Relaxed point defects in GeSi7C8 (P63mc)

Each is one defect in a periodic cell, named by the atoms that it adds and removes. Nearby atoms may have rearranged, and its site needn't be the most stable one. Unless it was free, the lattice is the bulk crystal's, which may come from another functional.

One C vacancy (C47Ge6Si42, charge -4), loosely relaxed in r2SCAN:
95
Lattice="0 0 10.1426 9.2866 5.3616 0 0 10.7232 0" pbc="T T T"
Si 1.554 2.651 0.009
Si 4.647 2.683 0.002
Ge 3.099 5.361 0.022
Si 6.217 5.383 0.01
Si 1.522 8.049 0.005
Si 7.732 8.017 0.007
Si 3.073 10.744 0.007
Ge 6.192 10.726 0.022
Si 7.77 13.416 0.009
Ge 9.278 5.356 0.431
C 1.561 2.7 1.888
C 4.648 2.684 1.891
C -0.001 5.355 1.89
C 6.165 5.37 1.89
C 1.562 8.01 1.885
C 4.637 8.046 1.89
C 7.717 8.072 1.887
C 3.119 10.726 1.887
C 7.733 13.38 1.888
C 3.098 5.359 1.995
C 6.19 10.727 1.995
Si 7.93 4.58 2.447
Si 3.08 1.779 2.508
Si 1.532 4.441 2.525
Si 4.671 4.469 2.527
Si 9.272 6.949 2.458
Si 6.203 7.142 2.507
Si 0 7.164 2.507
Si 3.084 7.171 2.527
Si 4.612 9.831 2.526
Si 7.751 9.811 2.527
Si 1.369 9.918 2.457
Si 6.207 12.536 2.526
C 3.095 1.787 4.433
C 0.002 1.85 4.427
C 1.498 4.442 4.421
C 4.695 4.44 4.421
C 7.688 4.439 4.422
C 6.195 7.15 4.432
C 0.002 7.152 4.431
C 3.101 7.207 4.422
C 1.602 9.8 4.426
C 4.596 9.799 4.421
C 7.792 9.805 4.422
C 6.192 12.57 4.42
Ge 0.001 0.001 5.075
Si 1.525 2.676 5.054
Si 4.647 2.683 5.057
Si 6.213 5.345 5.053
Si 0.003 5.365 5.057
Ge 3.099 5.362 5.071
Si 4.647 8.043 5.057
Si 7.766 8.039 5.055
Si 1.558 8.068 5.054
Si 3.08 10.706 5.053
Ge 6.194 10.726 5.071
Si 7.735 13.432 5.052
C 1.548 2.683 6.956
C 4.645 2.682 6.958
C 0.003 5.363 6.957
C 6.193 5.363 6.956
C 1.551 8.041 6.954
C 4.646 8.044 6.957
C 7.74 8.047 6.955
C 3.097 10.722 6.955
C 7.741 13.405 6.955
C 0.002 0.001 7.061
C 3.099 5.362 7.052
C 6.192 10.725 7.053
Si 1.554 0.897 7.648
Si 0.002 3.568 7.601
Si 3.092 3.555 7.619
Si 6.202 3.58 7.601
Si 1.537 6.27 7.616
Si 4.666 6.263 7.617
Si 7.739 6.26 7.647
Si 0.004 8.933 7.646
Si 3.091 8.941 7.6
Si 6.198 8.919 7.616
Si 4.624 11.623 7.619
Si 7.757 11.632 7.617
C 1.623 0.937 9.481
C 3.102 3.523 9.499
C 0.002 3.572 9.509
C 6.198 3.579 9.512
C 1.504 6.275 9.495
C 4.69 6.288 9.495
C 7.672 6.3 9.482
C 0.006 8.854 9.48
C 3.094 8.939 9.508
C 6.186 8.888 9.496
C 4.603 11.648 9.498
C 7.79 11.641 9.495
Si 0.002 5.36 10.141
Si 4.642 8.045 10.141

One C vacancy (C47Ge6Si42, charge +2), relaxed in r2SCAN:
95
Lattice="0 0 10.1426 9.2866 5.3616 0 0 10.7232 0" pbc="T T T"
Ge 3.097 5.357 0.009
Ge 0.005 10.725 0.008
C 1.546 2.682 1.89
C 6.187 5.363 1.89
C 1.545 8.045 1.89
C 4.638 8.04 1.887
C 7.73 8.041 1.906
C 3.096 10.725 1.888
C 9.283 10.73 1.907
C 4.642 13.401 1.887
C 7.738 13.41 1.886
C 3.089 5.36 1.987
C 9.284 5.368 1.986
C 6.177 10.73 1.989
Si 7.731 9.832 2.36
Si 0.006 1.801 2.53
Si 1.538 4.453 2.531
Si 4.65 4.456 2.533
Si 7.723 4.467 2.535
Si 6.169 7.14 2.52
Si 3.089 7.161 2.536
Si 1.559 9.828 2.533
Si 4.616 9.812 2.532
Si 3.096 12.509 2.525
Si 6.192 12.54 2.53
Si 9.282 12.532 2.519
C 3.091 1.79 4.436
C 1.462 4.432 4.418
C 4.69 4.422 4.42
C 7.687 4.443 4.424
C 6.175 7.15 4.431
C 3.093 7.206 4.423
C 9.275 7.241 4.417
C 1.606 9.817 4.421
C 4.623 9.793 4.419
C 6.215 12.548 4.417
C 9.277 12.524 4.43
Si 1.547 2.681 5.081
Si 6.186 5.335 5.078
Si 0.102 5.449 5.128
Ge 3.099 5.367 5.089
Si 7.715 7.911 5.125
Si 4.628 8.043 5.079
Si 1.566 8.058 5.078
Si 3.107 10.731 5.074
Ge 6.233 10.701 5.072
Si 4.642 13.389 5.076
Si 7.731 13.418 5.078
Ge 9.284 16.079 5.09
C 1.548 2.681 6.963
C 6.189 5.359 6.963
C 1.548 8.045 6.964
C 4.641 8.04 6.963
C 7.737 8.052 6.97
C 3.099 10.722 6.959
C 6.214 10.71 7.045
C 9.276 10.72 6.969
C 4.646 13.4 6.96
C 7.74 13.408 6.962
C 0.002 0.004 7.056
C 3.094 5.358 7.055
Si 0.011 3.568 7.605
Si 3.099 3.557 7.615
Si 7.726 6.242 7.619
Si 1.554 6.273 7.62
Si 4.656 6.261 7.616
Si 0.001 8.924 7.617
Si 3.098 8.939 7.606
Si 6.179 8.918 7.618
Si 1.566 11.623 7.615
Si 4.632 11.623 7.597
Si 7.748 11.638 7.618
Si 6.19 14.295 7.605
C 1.601 0.924 9.496
C 3.095 3.515 9.497
C 6.191 3.576 9.509
C 1.497 6.283 9.504
C 4.692 6.283 9.497
C 7.689 6.284 9.502
C 0 8.883 9.497
C 3.094 8.936 9.51
C 6.187 8.877 9.499
C 9.285 8.937 9.511
C 4.597 11.643 9.49
C 7.79 11.652 9.498
Si 1.557 2.675 10.136
Si 4.641 2.68 10.134
Si 6.185 5.364 10.138
Si 1.542 8.047 10.138
Si 4.637 8.036 10.135
Si 7.731 8.041 10.116
Si 3.095 10.725 10.135
Ge 6.188 10.725 10.122
Si 9.283 10.729 10.116
Si 7.741 13.413 10.135

One C vacancy (C47Ge6Si42, charge -2), loosely relaxed in r2SCAN:
95
Lattice="0 0 10.1426 9.2866 5.3616 0 0 10.7232 0" pbc="T T T"
Ge 3.112 5.369 0.015
Si 6.236 5.357 0.017
Si 1.53 8.044 -0.001
Si 4.651 8.04 0
Si 7.769 8.003 0.017
Ge 6.197 10.707 0.015
Ge 0.093 10.671 0.127
C 1.604 2.749 1.878
C 0.004 5.349 1.889
C 6.259 5.344 1.906
C 4.648 8.041 1.889
C 7.8 7.972 1.907
C 1.487 8.097 1.873
C 3.031 10.748 1.873
C 7.709 13.325 1.882
C 4.659 13.41 1.889
C 3.118 5.409 1.988
C 6.169 10.678 1.988
Si 1.114 10.115 2.432
Si 3.098 1.796 2.508
Si 1.556 4.484 2.531
Si 4.694 4.472 2.542
Si 6.222 7.127 2.534
Si 3.059 7.227 2.523
Si 4.562 9.824 2.52
Si 7.769 9.777 2.542
Si 6.185 12.493 2.533
Si 9.281 12.51 2.509
Si 0.172 1.713 2.594
Si 7.859 15.096 2.586
C 3.089 1.8 4.428
C 4.685 4.448 4.429
C 1.497 4.456 4.42
C 6.191 7.149 4.449
C 3.082 7.232 4.414
C 1.535 9.841 4.38
C 4.567 9.802 4.413
C 7.781 9.804 4.43
C 9.274 12.513 4.428
C 6.179 12.56 4.42
C 0.001 1.881 4.482
C 7.654 4.42 4.485
Si 1.53 8.09 5.027
Si 3.049 10.72 5.028
Si 1.545 2.701 5.076
Si 4.64 2.685 5.059
Ge 3.091 5.385 5.069
Si 6.186 5.352 5.084
Ge 9.261 5.376 5.104
Si 4.631 8.052 5.059
Si 7.746 8.052 5.083
Ge 6.172 10.717 5.07
Si 9.283 10.728 5.06
Si 7.72 13.398 5.075
C 1.548 8.048 6.936
C 3.093 10.723 6.935
C 1.559 2.697 6.961
C 4.646 2.682 6.957
C 0.003 5.361 6.957
C 6.196 5.364 6.98
C 4.646 8.043 6.961
C 7.742 8.038 6.98
C 7.734 13.39 6.961
C 3.103 5.371 7.05
C 0.003 10.724 7.068
C 6.19 10.713 7.052
Si 1.567 0.907 7.606
Si 0.008 3.573 7.604
Si 3.104 3.568 7.614
Si 1.54 6.272 7.604
Si 4.667 6.265 7.622
Si 7.748 6.251 7.643
Si 0.001 8.918 7.606
Si 3.091 8.941 7.59
Si 6.198 8.913 7.623
Si 4.628 11.618 7.604
Si 7.753 11.616 7.614
Si 6.198 14.295 7.605
C 1.64 0.947 9.448
C 3.118 3.527 9.495
C 0.015 3.569 9.511
C 1.513 6.276 9.489
C 4.722 6.282 9.507
C 7.737 6.257 9.521
C 0.002 8.84 9.45
C 3.099 8.937 9.503
C 6.212 8.859 9.509
C 4.611 11.64 9.49
C 7.797 11.625 9.495
C 6.206 14.291 9.512
Si 1.574 2.676 10.135
Si 0.013 5.356 10.139
Si 3.09 10.74 10.141
Si 4.655 13.399 10.14
Si 7.758 13.388 10.138

One C vacancy (C47Ge6Si42, charge -3, atomic moments summing to 0.5 μB), loosely relaxed in r2SCAN:
95
Lattice="0 0 10.1426 9.2866 5.3616 0 0 10.7232 0" pbc="T T T"
Si 1.562 2.664 0
Si 4.647 2.684 0
Ge 3.096 5.369 0.018
Si 6.209 5.378 0.006
Si 7.742 8.015 0.007
Si 1.522 8.063 0.01
Si 3.082 10.744 0.003
Ge 6.194 10.721 0.018
Si 7.761 13.41 0.006
Ge 9.278 5.379 0.273
C 1.579 2.709 1.879
C 0.001 5.357 1.89
C 6.179 5.359 1.89
C 4.643 8.043 1.89
C 7.761 8.009 1.89
C 1.528 8.077 1.892
C 3.109 10.731 1.884
C 4.653 13.409 1.89
C 7.723 13.367 1.888
C 3.094 5.381 1.991
C 6.194 10.703 1.991
Si 0.101 1.561 2.487
Si 3.093 1.786 2.509
Si 1.536 4.452 2.525
Si 4.669 4.472 2.532
Si 6.21 7.133 2.514
Si 3.072 7.199 2.53
Si 4.609 9.824 2.524
Si 7.768 9.785 2.53
Si 1.356 10.022 2.51
Si 6.201 12.519 2.532
Si 9.282 12.528 2.514
Si 7.865 15.229 2.495
C 0.004 1.841 4.427
C 3.096 1.787 4.431
C 1.496 4.439 4.419
C 4.688 4.439 4.422
C 6.193 7.145 4.434
C 3.094 7.212 4.423
C 1.595 9.805 4.438
C 4.591 9.798 4.419
C 7.792 9.797 4.422
C 9.285 12.512 4.435
C 6.189 12.563 4.422
C 7.672 15.151 4.446
Si 1.531 2.674 5.055
Si 4.646 2.681 5.058
Si 6.199 5.344 5.062
Si 0.002 5.361 5.058
Ge 3.093 5.365 5.07
Ge 9.279 5.358 5.086
Si 4.643 8.043 5.058
Si 7.763 8.033 5.054
Si 1.551 8.066 5.058
Si 3.081 10.711 5.057
Ge 6.191 10.718 5.07
Si 7.729 13.417 5.064
C 1.551 2.686 6.953
C 4.646 2.682 6.958
C 0.002 5.362 6.957
C 6.188 5.363 6.96
C 1.547 8.044 6.959
C 4.644 8.045 6.957
C 7.74 8.043 6.955
C 3.101 10.724 6.955
C 7.74 13.401 6.962
C 0 0.002 7.062
C 3.095 5.366 7.051
C 6.194 10.721 7.051
Si 1.558 0.9 7.63
Si 0.003 3.569 7.598
Si 3.095 3.561 7.613
Si 6.198 3.578 7.602
Si 1.535 6.272 7.617
Si 4.661 6.265 7.616
Si 7.736 6.258 7.63
Si 0 8.936 7.636
Si 3.092 8.942 7.6
Si 6.198 8.917 7.615
Si 4.63 11.623 7.615
Si 7.756 11.627 7.616
C 1.624 0.94 9.469
C 3.106 3.528 9.494
C 0.005 3.572 9.508
C 6.198 3.578 9.511
C 1.5 6.288 9.5
C 4.692 6.29 9.496
C 7.678 6.291 9.478
C 3.095 8.942 9.509
C 6.194 8.88 9.498
C 4.605 11.649 9.497
C 7.792 11.642 9.495
C 9.284 14.24 9.487
Si 0.003 5.361 10.141
Si 4.643 8.046 10.141

One C vacancy (C47Ge6Si42, charge +1, atomic moments summing to 0.5 μB), relaxed in r2SCAN:
95
Lattice="0 0 10.1426 9.2866 5.3616 0 0 10.7232 0" pbc="T T T"
Ge 0.005 0.003 0.014
Si 6.189 5.366 -0.001
Si 4.642 8.039 -0.001
Ge 6.199 10.724 0.006
C 0.048 5.394 1.85
C 1.552 2.683 1.886
C 6.197 5.37 1.893
C 4.646 8.045 1.891
C 1.558 8.055 1.88
C 7.744 8.06 1.914
C 3.108 10.728 1.891
C 4.654 13.401 1.895
C 7.742 13.411 1.885
C 0.003 0.013 1.993
C 3.109 5.365 1.976
C 6.21 10.723 2.006
Si 0.001 1.816 2.544
Si 1.556 4.463 2.514
Si 4.665 4.458 2.535
Si 7.728 4.466 2.538
Si 0.011 7.174 2.501
Si 3.097 7.165 2.533
Si 6.185 7.154 2.528
Si 1.566 9.835 2.534
Si 4.636 9.818 2.543
Si 7.817 9.869 2.457
Si 3.1 12.511 2.528
Si 6.203 12.523 2.547
C 3.083 1.785 4.438
C 1.485 4.431 4.399
C 4.697 4.41 4.422
C 7.68 4.437 4.425
C 6.157 7.139 4.437
C 3.082 7.2 4.42
C 9.239 7.273 4.432
C 1.59 9.823 4.422
C 4.59 9.785 4.425
C 6.22 12.501 4.435
C 9.279 12.53 4.411
Si 0.044 5.406 5.025
Si 1.536 2.687 5.073
Si 6.183 5.337 5.077
Ge 3.097 5.355 5.077
Ge 9.265 5.378 5.088
Si 4.613 8.036 5.075
Si 7.653 8.002 5.142
Si 1.551 8.057 5.066
Ge 6.235 10.609 5.114
Si 3.096 10.726 5.075
Si 4.649 13.368 5.077
Si 7.73 13.402 5.071
C 9.255 10.708 6.916
C 1.542 2.681 6.959
C 3.091 5.354 7.045
C 6.186 5.357 6.966
C 1.54 8.044 6.952
C 4.635 8.039 6.965
C 7.723 8.038 6.999
C 3.091 10.722 6.964
C 4.642 13.394 6.964
C 7.736 13.402 6.959
C 9.28 5.366 7.057
C 6.186 10.711 7.083
Si 1.558 0.9 7.614
Si 3.095 3.554 7.61
Si 7.721 6.247 7.63
Si 1.538 6.265 7.584
Si 4.651 6.26 7.614
Si 3.091 8.936 7.602
Si 6.174 8.918 7.64
Si 9.284 8.929 7.596
Si 4.626 11.62 7.615
Si 7.739 11.626 7.608
Si 6.188 14.292 7.604
Si 9.281 14.285 7.61
C 1.602 0.925 9.497
C 3.099 3.516 9.495
C 0.002 3.58 9.503
C 6.192 3.576 9.51
C 1.504 6.288 9.469
C 4.696 6.286 9.495
C 7.691 6.287 9.513
C 0 8.885 9.494
C 3.098 8.939 9.507
C 6.188 8.878 9.516
C 4.599 11.644 9.505
C 7.795 11.65 9.491
Si 1.555 2.678 10.134
Si 0.012 5.375 10.105
Ge 3.099 5.361 10.139
Si 1.546 8.047 10.125
Si 7.736 8.05 10.138
Si 3.098 10.727 10.139
Si 4.644 13.402 10.141
Si 7.743 13.408 10.133

One C vacancy (C47Ge6Si42, charge -1, atomic moments summing to 0.5 μB), loosely relaxed in r2SCAN:
95
Lattice="0 0 10.1426 9.2866 5.3616 0 0 10.7232 0" pbc="T T T"
Si 1.554 2.664 0.001
Ge 3.088 5.368 0.01
Si 3.082 10.738 0
Ge 6.19 10.713 0.01
Ge 9.201 5.312 0.151
C 1.597 2.707 1.888
C 4.662 2.692 1.888
C 0.01 5.363 1.889
C 6.158 5.365 1.872
C 7.814 7.939 1.896
C 4.65 8.048 1.889
C 1.493 8.159 1.895
C 3.13 10.752 1.887
C 7.721 13.362 1.871
C 3.079 5.403 1.985
C 6.21 10.684 1.985
Si 3.126 1.804 2.525
Si 1.539 4.468 2.539
Si 4.65 4.477 2.536
Si 6.209 7.131 2.522
Si 3.072 7.223 2.539
Si 4.632 9.82 2.538
Si 7.791 9.773 2.54
Si 6.198 12.506 2.535
Si 9.279 12.532 2.521
Si 7.725 15.171 2.458
Si 0.182 1.644 2.584
Si 1.492 10.062 2.582
C 3.104 1.793 4.44
C 1.5 4.441 4.426
C 4.691 4.444 4.418
C 7.687 4.438 4.398
C 0.002 7.152 4.432
C 3.096 7.218 4.424
C 6.196 7.15 4.433
C 4.593 9.801 4.426
C 7.797 9.797 4.424
C 6.192 12.563 4.418
C 0.016 1.848 4.458
C 1.602 9.814 4.456
Si 1.553 2.685 5.08
Si 4.652 2.686 5.064
Si 0.006 5.361 5.065
Ge 3.096 5.369 5.075
Si 6.197 5.354 5.05
Ge 9.28 5.36 5.094
Si 4.644 8.047 5.065
Si 7.754 8.042 5.066
Si 1.553 8.056 5.064
Si 3.098 10.726 5.077
Ge 6.195 10.719 5.075
Si 7.735 13.412 5.05
C 6.189 5.359 6.946
C 7.735 13.403 6.946
C 1.551 2.68 6.972
C 4.644 2.681 6.958
C 0.002 5.363 6.96
C 1.549 8.045 6.958
C 4.645 8.044 6.961
C 7.742 8.043 6.959
C 3.094 10.726 6.97
C 3.093 5.365 7.053
C 9.279 5.357 7.058
C 6.191 10.719 7.052
Si 1.546 0.893 7.636
Si 0.003 3.573 7.603
Si 3.096 3.561 7.615
Si 6.193 3.576 7.591
Si 1.535 6.271 7.615
Si 4.656 6.262 7.606
Si 7.726 6.257 7.609
Si 3.095 8.939 7.603
Si 6.198 8.917 7.615
Si 4.631 11.624 7.615
Si 7.751 11.623 7.605
Si 9.281 14.285 7.609
C 1.578 0.912 9.511
C 3.097 3.519 9.499
C 0.005 3.57 9.514
C 6.19 3.574 9.5
C 1.494 6.295 9.504
C 4.683 6.288 9.489
C 7.665 6.281 9.466
C 3.094 8.942 9.513
C 6.199 8.869 9.504
C 4.595 11.645 9.498
C 7.785 11.633 9.488
C 9.271 14.219 9.465
Si 4.643 2.68 10.137
Si 0 5.363 10.137
Si 6.183 5.371 10.124
Si 4.644 8.042 10.138
Si 7.75 8.007 10.141
Si 1.522 8.07 10.141
Si 7.742 13.39 10.124

One Si vacancy (C48Ge6Si41, charge -4), relaxed in r2SCAN:
95
Lattice="0 0 10.1426 9.2866 5.3616 0 0 10.7232 0" pbc="T T T"
C 1.57 2.665 1.908
C 6.185 5.357 1.882
C 1.548 8.047 1.882
C 4.637 8.038 1.882
C 7.716 8.029 1.907
C 3.1 10.718 1.882
C 9.285 10.749 1.908
C 4.648 13.4 1.882
C 7.737 13.409 1.881
C 3.092 5.359 1.979
C 9.285 5.362 1.979
C 6.192 10.721 1.979
Si 4.65 4.456 2.54
Si 7.724 4.464 2.539
Si 6.185 7.144 2.537
Si 3.09 7.16 2.54
Si 1.559 9.825 2.54
Si 4.633 9.818 2.539
Si 3.099 12.505 2.537
Si 6.193 12.521 2.54
Si 9.285 12.516 2.537
Si 1.522 4.452 2.55
Si 9.285 7.173 2.551
Si 7.76 9.816 2.551
C -0.001 1.85 4.428
C 1.49 4.433 4.429
C 4.688 4.432 4.424
C 7.683 4.444 4.424
C 6.171 7.136 4.418
C 0 7.172 4.418
C 3.088 7.205 4.424
C 1.601 9.807 4.424
C 4.596 9.792 4.424
C 7.793 9.798 4.428
C 3.116 12.497 4.418
C 6.199 12.567 4.424
Ge 0 0.018 5.094
Si 1.542 2.681 5.135
Ge 3.078 5.35 5.094
Si 6.183 5.363 5.08
Si 1.542 8.047 5.081
Si 4.641 8.033 5.08
Si 7.744 8.045 5.136
Si 3.104 10.724 5.081
Ge 6.208 10.713 5.094
Si 9.285 10.717 5.136
Si 4.646 13.395 5.081
Si 7.745 13.41 5.08
C 1.684 2.599 6.909
C 7.604 7.963 6.911
C 9.285 10.88 6.909
C 6.177 5.338 6.968
C 4.616 8.04 6.968
C 1.56 8.064 6.97
C 3.113 10.698 6.969
C 4.669 13.401 6.97
C 7.726 13.431 6.968
C 0.002 0.005 7.059
C 3.089 5.356 7.06
C 6.198 10.72 7.06
Si 1.565 0.957 7.587
Si 3.045 3.525 7.587
Si 6.192 3.574 7.588
Si 1.482 6.234 7.588
Si 4.65 6.258 7.597
Si 7.724 6.321 7.587
Si 0.001 8.929 7.597
Si 3.097 8.935 7.589
Si 6.241 8.889 7.587
Si 4.64 11.618 7.598
Si 7.804 11.599 7.587
C 1.604 0.926 9.492
C 3.093 3.51 9.493
C 6.19 3.573 9.507
C 1.493 6.284 9.493
C 4.694 6.284 9.493
C 7.686 6.286 9.493
C 0 8.879 9.494
C 3.095 8.935 9.507
C 6.192 8.873 9.493
C 4.596 11.643 9.494
C 7.796 11.649 9.492
C 0.001 3.574 9.69
Ge 0 0.014 10.131
Si 1.5 2.706 10.116
Si 4.63 2.681 10.125
Si -0.001 5.306 10.116
Ge 3.082 5.353 10.131
Si 6.198 5.37 10.125
Si 1.542 8.03 10.125
Si 4.655 8.043 10.125
Si 7.785 8.068 10.117
Si 3.088 10.731 10.125
Ge 6.204 10.715 10.131
Si 7.743 13.393 10.125

One Si vacancy (C48Ge6Si41, charge -3, atomic moments summing to 0.5 μB), loosely relaxed in r2SCAN:
95
Lattice="0 0 10.1426 9.2866 5.3616 0 0 10.7232 0" pbc="T T T"
C 1.572 2.667 1.927
C -0.001 5.387 1.908
C 6.185 5.357 1.882
C 1.548 8.047 1.88
C 4.636 8.042 1.881
C 7.716 8.03 1.91
C 3.099 10.722 1.891
C 4.645 13.4 1.891
C 7.736 13.407 1.878
C 3.093 5.361 1.979
C 9.285 5.361 1.982
C 6.193 10.721 1.978
Si 1.523 4.458 2.548
Si 4.651 4.46 2.538
Si 7.722 4.462 2.536
Si 6.184 7.146 2.534
Si 3.09 7.163 2.536
Si 1.556 9.824 2.538
Si 4.635 9.818 2.537
Si 3.095 12.508 2.544
Si 6.195 12.52 2.537
Si 9.283 12.515 2.529
Si 9.279 7.173 2.55
Si 7.759 9.814 2.551
C 1.49 4.447 4.43
C 4.684 4.434 4.424
C 7.68 4.442 4.423
C 6.164 7.135 4.415
C 3.085 7.208 4.422
C 9.28 7.206 4.432
C 1.599 9.805 4.424
C 4.597 9.797 4.424
C 7.796 9.801 4.43
C 3.108 12.501 4.441
C 9.283 12.533 4.413
C 6.196 12.566 4.423
Si 1.528 2.694 5.076
Ge 3.083 5.362 5.087
Si 6.181 5.363 5.077
Ge 9.282 5.371 5.088
Si 1.54 8.046 5.076
Si 4.639 8.037 5.076
Si 7.733 8.044 5.134
Si 3.102 10.717 5.073
Ge 6.21 10.714 5.091
Si 9.284 10.725 5.12
Si 4.651 13.401 5.075
Si 7.742 13.407 5.074
C 1.74 2.576 6.883
C 0.019 5.516 6.892
C 7.608 7.953 6.907
C 6.167 5.333 6.966
C 1.558 8.068 6.966
C 4.615 8.054 6.966
C 3.105 10.724 6.964
C 4.648 13.397 6.966
C 7.719 13.415 6.964
C 3.086 5.369 7.057
C 9.278 5.361 7.057
C 6.203 10.721 7.058
Si 1.543 0.911 7.622
Si 3.08 3.569 7.619
Si 6.183 3.574 7.594
Si 1.486 6.245 7.588
Si 4.65 6.268 7.602
Si 7.712 6.314 7.592
Si 3.093 8.942 7.594
Si 6.251 8.886 7.591
Si 4.648 11.617 7.608
Si 7.81 11.586 7.588
Si 9.281 14.281 7.601
C 1.602 0.925 9.505
C 3.096 3.513 9.504
C 1.497 6.286 9.486
C 4.694 6.286 9.494
C 7.685 6.279 9.495
C 3.095 8.94 9.508
C 6.195 8.873 9.495
C 4.597 11.643 9.498
C 7.8 11.641 9.485
C 9.285 14.239 9.493
C 6.188 14.292 9.508
C 0.015 3.564 9.681
Si 1.503 2.704 10.141
Si 4.633 2.677 10.135
Si 0.006 5.3 10.116
Ge 3.083 5.361 10.135
Si 6.197 5.37 10.127
Ge 9.278 5.37 10.136
Si 1.542 8.031 10.125
Si 4.659 8.046 10.126
Si 7.79 8.063 10.116
Si 3.093 10.731 10.135
Ge 6.209 10.711 10.131
Si 7.743 13.387 10.122

One Ge vacancy (C48Ge5Si42, charge -4), relaxed in r2SCAN:
95
Lattice="0 0 10.1426 9.2866 5.3616 0 0 10.7232 0" pbc="T T T"
Ge 3.098 5.361 0.009
Ge 6.194 10.722 0.009
C 1.548 2.678 1.887
C 0.001 5.36 1.891
C 6.194 5.36 1.887
C 1.55 8.042 1.887
C 4.644 8.04 1.891
C 7.742 8.04 1.887
C 3.095 10.72 1.887
C 4.645 13.403 1.891
C 7.741 13.404 1.886
C 3.096 5.36 1.994
C 6.192 10.721 1.994
C 0.001 10.721 2.087
Si 0 1.737 2.504
Si 1.534 4.447 2.53
Si 4.667 4.465 2.531
Si 6.203 7.14 2.516
Si 0.001 7.16 2.516
Si 3.086 7.167 2.531
Si 4.621 9.825 2.53
Si 7.752 9.808 2.531
Si 1.506 9.851 2.503
Si 3.085 12.501 2.516
Si 6.202 12.529 2.531
Si 7.781 15.213 2.503
C 0.001 1.863 4.425
C 1.497 4.442 4.423
C 4.691 4.435 4.423
C 6.196 7.145 4.437
C 0.002 7.151 4.437
C 3.103 7.203 4.424
C 1.615 9.789 4.425
C 4.597 9.794 4.423
C 7.791 9.805 4.424
C 3.093 12.506 4.438
C 6.188 12.565 4.423
C 7.671 15.15 4.425
Si 1.533 2.681 5.075
Si 6.201 5.345 5.076
Si 0.002 5.364 5.071
Ge 3.098 5.36 5.086
Si 4.649 8.039 5.071
Si 7.758 8.043 5.076
Si 1.56 8.055 5.076
Ge 0.001 10.722 5.066
Si 3.09 10.705 5.075
Ge 6.192 10.722 5.086
Si 4.643 13.402 5.072
Si 7.731 13.417 5.075
C 1.543 2.685 6.954
C 0.001 5.368 6.964
C 6.191 5.353 6.954
C 1.557 8.04 6.955
C 4.652 8.037 6.964
C 7.745 8.047 6.955
C 0.003 10.722 7.032
C 3.1 10.712 6.953
C 4.638 13.398 6.966
C 7.733 13.405 6.954
C 3.098 5.359 7.062
C 6.193 10.722 7.061
Si 3.084 3.549 7.634
Si 0.001 3.568 7.607
Si 1.536 6.275 7.633
Si 4.673 6.254 7.633
Si 3.093 8.936 7.608
Si 6.205 8.911 7.633
Si 4.619 11.615 7.634
Si 7.755 11.639 7.634
Si 6.199 14.3 7.608
Si 7.747 6.252 7.676
Si 0.004 8.939 7.675
Si 1.547 11.613 7.672
C 7.601 6.338 9.445
C 0.005 8.77 9.444
C 1.7 11.702 9.44
C 3.097 3.53 9.513
C 0 3.579 9.51
C 1.513 6.271 9.513
C 4.685 6.277 9.512
C 3.102 8.93 9.51
C 6.189 8.893 9.513
C 4.61 11.636 9.513
C 7.781 11.639 9.512
C 6.19 14.295 9.51
Si 1.543 2.612 10.114
Si 0.001 5.364 10.128
Si 6.257 5.39 10.112
Si 4.648 8.038 10.128
Si 7.745 7.974 10.113
Si 1.494 8.078 10.113
Si 3.037 10.749 10.113
Si 4.64 13.4 10.129
Si 7.798 13.443 10.113

One Ge vacancy (C48Ge5Si42, charge -3, atomic moments summing to 0.5 μB), loosely relaxed in r2SCAN:
95
Lattice="0 0 10.1426 9.2866 5.3616 0 0 10.7232 0" pbc="T T T"
Ge 3.103 5.367 0.011
Ge 6.2 10.714 0.011
C 1.55 2.678 1.889
C 0.003 5.361 1.891
C 6.195 5.358 1.893
C 1.549 8.048 1.888
C 4.646 8.041 1.891
C 7.746 8.038 1.893
C 3.095 10.722 1.888
C 4.645 13.401 1.893
C 7.739 13.404 1.889
C 3.098 5.363 1.992
C 6.194 10.718 1.992
C 9.284 5.362 2.076
Si 0.007 1.737 2.511
Si 1.537 4.448 2.532
Si 4.664 4.461 2.535
Si 6.201 7.141 2.521
Si 0.001 7.159 2.518
Si 3.087 7.169 2.533
Si 4.62 9.826 2.531
Si 7.755 9.811 2.535
Si 1.506 9.857 2.507
Si 3.086 12.502 2.52
Si 6.199 12.526 2.534
Si 7.782 15.212 2.511
C 0.003 1.863 4.428
C 1.498 4.442 4.423
C 4.69 4.435 4.426
C 6.196 7.145 4.439
C 0.001 7.151 4.436
C 3.101 7.205 4.424
C 1.614 9.792 4.425
C 4.597 9.795 4.422
C 7.791 9.804 4.426
C 3.093 12.507 4.439
C 6.188 12.563 4.424
C 7.672 15.15 4.429
Si 1.535 2.682 5.074
Si 6.199 5.345 5.071
Si 0.003 5.363 5.069
Ge 3.096 5.361 5.084
Si 4.646 8.041 5.069
Si 7.757 8.041 5.072
Si 1.558 8.056 5.07
Ge 0.003 10.723 5.058
Si 3.091 10.707 5.073
Ge 6.191 10.721 5.084
Si 4.642 13.4 5.071
Si 7.73 13.414 5.07
C 1.543 2.685 6.954
C 0.001 5.366 6.964
C 6.188 5.352 6.957
C 1.551 8.043 6.955
C 4.648 8.038 6.963
C 7.743 8.042 6.959
C 0.009 10.722 7.034
C 3.099 10.713 6.953
C 4.636 13.397 6.967
C 7.732 13.403 6.953
C 3.095 5.361 7.061
C 6.194 10.72 7.061
Si 0.005 3.569 7.606
Si 3.084 3.55 7.631
Si 7.748 6.243 7.633
Si 1.535 6.276 7.626
Si 4.666 6.257 7.624
Si 3.092 8.939 7.605
Si 6.203 8.912 7.623
Si 4.619 11.613 7.631
Si 7.755 11.634 7.627
Si 6.193 14.293 7.604
Si 9.283 14.301 7.645
Si 1.557 11.62 7.672
C 1.688 0.976 9.445
C 7.6 6.319 9.443
C 9.272 14.149 9.444
C 3.096 3.535 9.512
C 0.01 3.58 9.511
C 1.508 6.295 9.508
C 4.7 6.282 9.505
C 3.104 8.935 9.51
C 6.206 8.868 9.505
C 4.611 11.627 9.512
C 7.787 11.641 9.508
C 6.185 14.286 9.51
Si 1.551 2.615 10.12
Si 0.005 5.368 10.133
Si 6.232 5.357 10.136
Si 4.649 8.039 10.133
Si 7.771 7.995 10.137
Si 1.511 8.092 10.129
Si 3.037 10.753 10.119
Si 4.634 13.393 10.134
Si 7.771 13.433 10.129
